Relaxed structures: F-43m BeS(110) on P63mc CdSe(11-20)

6 cells of BeS(110) on 2 of CdSe(11-20), with [1-10] along [0001]; the film is strained by +2.7% and +2.5% in the plane and −0.9% along its normal. The learned potential PET-MAD placed the film on the substrate, for up to three pairs of terminations. DFT then relaxed up to 6 Å on each side of the interface, with the rest of the substrate held and the rest of the film rigid, and the same atoms of each slab alone.

The interface (66 Be, 44 Cd, 66 S and 44 Se atoms), relaxed in r2SCAN+rVV10:
220
Lattice="7.0487 0 0 0 14.9942 0 0 0 53.76" pbc="T T F"
Se 0.739 2.359 6.506
Se 4.264 5.131 6.506
Se 0.739 9.856 6.506
Se 4.264 12.628 6.506
Cd 3.142 2.926 7.202
Cd 6.669 4.565 7.201
Cd 3.142 10.423 7.202
Cd 6.669 12.062 7.201
Cd 7.027 1.241 8.748
Cd 3.5 6.252 8.747
Cd 7.027 8.738 8.748
Cd 3.5 13.749 8.747
Se 4.348 1.275 8.842
Se 0.823 6.218 8.841
Se 4.348 8.772 8.842
Se 0.823 13.715 8.841
Se 0.837 2.482 10.955
Cd 3.493 2.511 11.022
Se 4.361 5.013 10.956
Cd 7.017 4.984 11.022
Se 0.837 9.98 10.955
Cd 3.493 10.008 11.022
Se 4.361 12.511 10.956
Cd 7.017 12.481 11.022
Se 4.394 1.25 13.142
Cd 7.047 1.25 13.142
Se 0.87 6.248 13.142
Cd 3.523 6.248 13.142
Se 4.394 8.747 13.142
Cd 7.047 8.747 13.142
Se 0.87 13.745 13.142
Cd 3.523 13.745 13.142
Se 0.87 2.499 15.306
Cd 3.523 2.499 15.306
Se 4.394 4.998 15.306
Cd 7.047 4.998 15.306
Se 0.87 9.996 15.306
Cd 3.523 9.996 15.306
Se 4.394 12.495 15.306
Cd 7.047 12.495 15.306
Se 4.394 1.25 17.471
Cd 7.047 1.25 17.471
Se 0.87 6.248 17.471
Cd 3.523 6.248 17.471
Se 4.394 8.747 17.471
Cd 7.047 8.747 17.471
Se 0.87 13.745 17.471
Cd 3.523 13.745 17.471
Se 0.87 2.499 19.635
Cd 3.523 2.499 19.635
Se 4.394 4.998 19.635
Cd 7.047 4.998 19.635
Se 0.87 9.996 19.635
Cd 3.523 9.996 19.635
Se 4.394 12.495 19.635
Cd 7.047 12.495 19.635
Se 4.394 1.25 21.799
Cd 7.047 1.25 21.799
Se 0.87 6.248 21.799
Cd 3.523 6.248 21.799
Se 4.394 8.747 21.799
Cd 7.047 8.747 21.799
Se 0.87 13.745 21.799
Cd 3.523 13.745 21.799
Cd 6.997 4.767 23.803
Se 0.887 10.199 23.824
Cd 3.478 2.62 23.896
Se 4.413 12.36 23.898
Se 4.39 5.075 23.982
Cd 3.499 9.844 24.012
Se 0.849 2.334 24.072
Cd 7.04 12.721 24.065
Se 0.98 6.367 25.659
Cd 6.912 8.726 25.69
Se 4.418 1.14 25.885
Cd 3.446 13.733 25.881
Se 4.372 8.71 26.252
Se 0.854 13.778 26.349
Cd 3.503 6.123 26.363
Cd 6.973 1.372 26.487
Cd 6.996 5.366 27.738
Se 4.585 4.279 27.821
Cd 3.416 10.65 27.838
Se 1.041 9.511 27.915
Cd 6.864 11.826 27.91
Cd 3.263 1.977 28.06
Se 4.533 12.974 28.19
Se 0.914 2.986 28.314
S 6.281 0.467 30.115
Be 4.488 4.658 30.074
S 2.843 0.462 30.176
S 2.676 5.663 30.187
S 6.365 5.632 30.264
Be 0.997 9.477 30.313
Be 4.586 14.248 30.266
Be 1.035 4.386 30.359
S 2.829 10.523 30.409
S 6.276 10.603 30.375
Be 0.996 14.606 30.573
Be 4.573 9.597 30.805
S 4.546 3.09 31.747
Be 6.269 1.797 31.799
Be 2.832 1.836 31.858
S 1.024 2.998 31.903
Be 2.72 6.779 31.895
Be 6.369 6.837 31.942
S 1.021 8.084 31.901
S 1.037 13.056 31.929
S 4.553 7.988 31.979
Be 6.298 11.849 32.015
Be 2.82 11.86 32.004
S 4.556 13.049 31.97
S 2.796 0.579 33.605
S 6.303 0.581 33.599
Be 1.027 4.29 33.609
Be 4.544 4.295 33.552
S 2.778 5.542 33.622
S 6.318 5.539 33.62
Be 1.024 9.314 33.625
Be 4.554 14.345 33.642
Be 1.023 14.351 33.647
Be 4.547 9.31 33.666
S 2.784 10.553 33.663
S 6.313 10.55 33.669
Be 2.786 1.819 35.324
Be 6.31 1.819 35.324
S 1.025 3.055 35.324
S 4.549 3.055 35.324
Be 2.786 6.817 35.324
Be 6.31 6.817 35.324
S 1.025 8.053 35.324
S 4.549 8.053 35.324
Be 2.786 11.815 35.324
Be 6.31 11.815 35.324
S 1.025 13.051 35.324
S 4.549 13.051 35.324
S 2.787 0.556 37.028
S 6.311 0.556 37.028
Be 1.024 4.318 37.028
Be 4.548 4.318 37.028
S 2.787 5.554 37.028
S 6.311 5.554 37.028
Be 1.024 9.316 37.028
Be 4.548 9.316 37.028
S 2.787 10.552 37.028
S 6.311 10.552 37.028
Be 1.024 14.314 37.028
Be 4.548 14.314 37.028
Be 2.786 1.819 38.731
Be 6.31 1.819 38.731
S 1.025 3.055 38.731
S 4.549 3.055 38.731
Be 2.786 6.817 38.731
Be 6.31 6.817 38.731
S 1.025 8.053 38.731
S 4.549 8.053 38.731
Be 2.786 11.815 38.731
Be 6.31 11.815 38.731
S 1.025 13.051 38.731
S 4.549 13.051 38.731
S 2.787 0.556 40.435
S 6.311 0.556 40.435
Be 1.024 4.318 40.435
Be 4.548 4.318 40.435
S 2.787 5.554 40.435
S 6.311 5.554 40.435
Be 1.024 9.316 40.435
Be 4.548 9.316 40.435
S 2.787 10.552 40.435
S 6.311 10.552 40.435
Be 1.024 14.314 40.435
Be 4.548 14.314 40.435
Be 2.786 1.819 42.139
Be 6.31 1.819 42.139
S 1.025 3.055 42.139
S 4.549 3.055 42.139
Be 2.786 6.817 42.139
Be 6.31 6.817 42.139
S 1.025 8.053 42.139
S 4.549 8.053 42.139
Be 2.786 11.815 42.139
Be 6.31 11.815 42.139
S 1.025 13.051 42.139
S 4.549 13.051 42.139
S 2.787 0.564 43.841
S 6.311 0.564 43.841
Be 1.024 4.323 43.817
Be 4.548 4.323 43.817
S 2.787 5.562 43.841
S 6.311 5.562 43.841
Be 1.024 9.321 43.817
Be 4.548 9.321 43.817
S 2.787 10.56 43.841
S 6.311 10.56 43.841
Be 1.024 14.319 43.817
Be 4.548 14.319 43.817
S 1.027 3.053 45.537
S 4.552 3.053 45.537
S 1.027 8.051 45.537
S 4.552 8.051 45.537
S 1.027 13.049 45.537
S 4.552 13.049 45.537
Be 2.789 1.824 45.577
Be 6.314 1.824 45.577
Be 2.789 6.822 45.577
Be 6.314 6.822 45.577
Be 2.789 11.82 45.577
Be 6.314 11.82 45.577
Be 1.024 4.668 46.81
Be 4.548 4.668 46.81
Be 1.024 9.666 46.81
Be 4.548 9.666 46.81
Be 1.024 14.664 46.81
Be 4.548 14.664 46.81
S 2.786 0.596 47.282
S 6.311 0.596 47.282
S 2.786 5.594 47.282
S 6.311 5.594 47.282
S 2.786 10.592 47.282
S 6.311 10.592 47.282

The strained slab of F-43m BeS(110) alone (66 Be and 66 S atoms), relaxed in r2SCAN+rVV10:
132
Lattice="7.0487 0 0 0 14.9942 0 0 0 30.24" pbc="T T F"
S 2.78 0.579 6.562
S 6.304 0.578 6.562
S 2.78 5.577 6.562
S 6.304 5.577 6.562
S 2.78 10.575 6.562
S 6.304 10.575 6.562
Be 1.018 4.64 7.013
Be 4.542 4.639 7.013
Be 1.018 9.638 7.013
Be 4.542 9.637 7.012
Be 1.018 14.636 7.013
Be 4.542 14.635 7.013
Be 2.78 1.813 8.257
Be 6.304 1.813 8.257
S 1.018 3.045 8.304
S 4.542 3.044 8.304
Be 2.78 6.811 8.257
Be 6.304 6.811 8.257
S 1.018 8.043 8.304
S 4.542 8.042 8.304
Be 2.78 11.809 8.256
Be 6.304 11.809 8.256
S 1.017 13.041 8.304
S 4.542 13.04 8.304
S 2.78 0.56 10.01
S 6.304 0.56 10.01
Be 1.018 4.314 10.028
Be 4.542 4.314 10.028
S 2.78 5.558 10.009
S 6.304 5.558 10.01
Be 1.018 9.312 10.028
Be 4.542 9.312 10.028
S 2.78 10.556 10.009
S 6.304 10.556 10.01
Be 1.018 14.31 10.028
Be 4.542 14.31 10.028
Be 2.779 1.812 11.711
Be 6.303 1.812 11.711
S 1.018 3.048 11.711
S 4.542 3.048 11.711
Be 2.779 6.81 11.711
Be 6.303 6.81 11.711
S 1.018 8.046 11.711
S 4.542 8.046 11.711
Be 2.779 11.808 11.711
Be 6.303 11.808 11.711
S 1.018 13.044 11.711
S 4.542 13.044 11.711
S 2.78 0.549 13.415
S 6.304 0.549 13.415
Be 1.017 4.311 13.415
Be 4.541 4.311 13.415
S 2.78 5.547 13.415
S 6.304 5.547 13.415
Be 1.017 9.309 13.415
Be 4.541 9.309 13.415
S 2.78 10.545 13.415
S 6.304 10.545 13.415
Be 1.017 14.307 13.415
Be 4.541 14.307 13.415
Be 2.779 1.812 15.119
Be 6.303 1.812 15.119
S 1.018 3.048 15.119
S 4.542 3.048 15.119
Be 2.779 6.81 15.119
Be 6.303 6.81 15.119
S 1.018 8.046 15.119
S 4.542 8.046 15.119
Be 2.779 11.808 15.119
Be 6.303 11.808 15.119
S 1.018 13.044 15.119
S 4.542 13.044 15.119
S 2.78 0.549 16.823
S 6.304 0.549 16.823
Be 1.017 4.311 16.822
Be 4.541 4.311 16.822
S 2.78 5.547 16.823
S 6.304 5.547 16.823
Be 1.017 9.309 16.822
Be 4.541 9.309 16.822
S 2.78 10.545 16.823
S 6.304 10.545 16.823
Be 1.017 14.307 16.822
Be 4.541 14.307 16.822
Be 2.779 1.812 18.526
Be 6.303 1.812 18.526
S 1.018 3.048 18.526
S 4.542 3.048 18.526
Be 2.779 6.81 18.526
Be 6.303 6.81 18.526
S 1.018 8.046 18.526
S 4.542 8.046 18.526
Be 2.779 11.808 18.526
Be 6.303 11.808 18.526
S 1.018 13.044 18.526
S 4.542 13.044 18.526
S 2.78 0.556 20.228
S 6.304 0.556 20.228
Be 1.017 4.316 20.204
Be 4.541 4.316 20.204
S 2.78 5.554 20.228
S 6.304 5.554 20.228
Be 1.017 9.314 20.204
Be 4.541 9.314 20.204
S 2.78 10.552 20.228
S 6.304 10.552 20.228
Be 1.017 14.312 20.204
Be 4.541 14.312 20.204
S 1.02 3.045 21.924
S 4.545 3.045 21.924
S 1.02 8.043 21.924
S 4.545 8.043 21.924
S 1.02 13.041 21.924
S 4.545 13.041 21.924
Be 2.782 1.817 21.964
Be 6.307 1.817 21.964
Be 2.782 6.815 21.964
Be 6.307 6.815 21.964
Be 2.782 11.813 21.964
Be 6.307 11.813 21.964
Be 1.016 4.66 23.197
Be 4.541 4.66 23.197
Be 1.016 9.658 23.197
Be 4.541 9.658 23.197
Be 1.016 14.656 23.197
Be 4.541 14.656 23.197
S 2.779 0.589 23.669
S 6.303 0.589 23.669
S 2.779 5.587 23.669
S 6.303 5.587 23.669
S 2.779 10.585 23.669
S 6.303 10.585 23.669
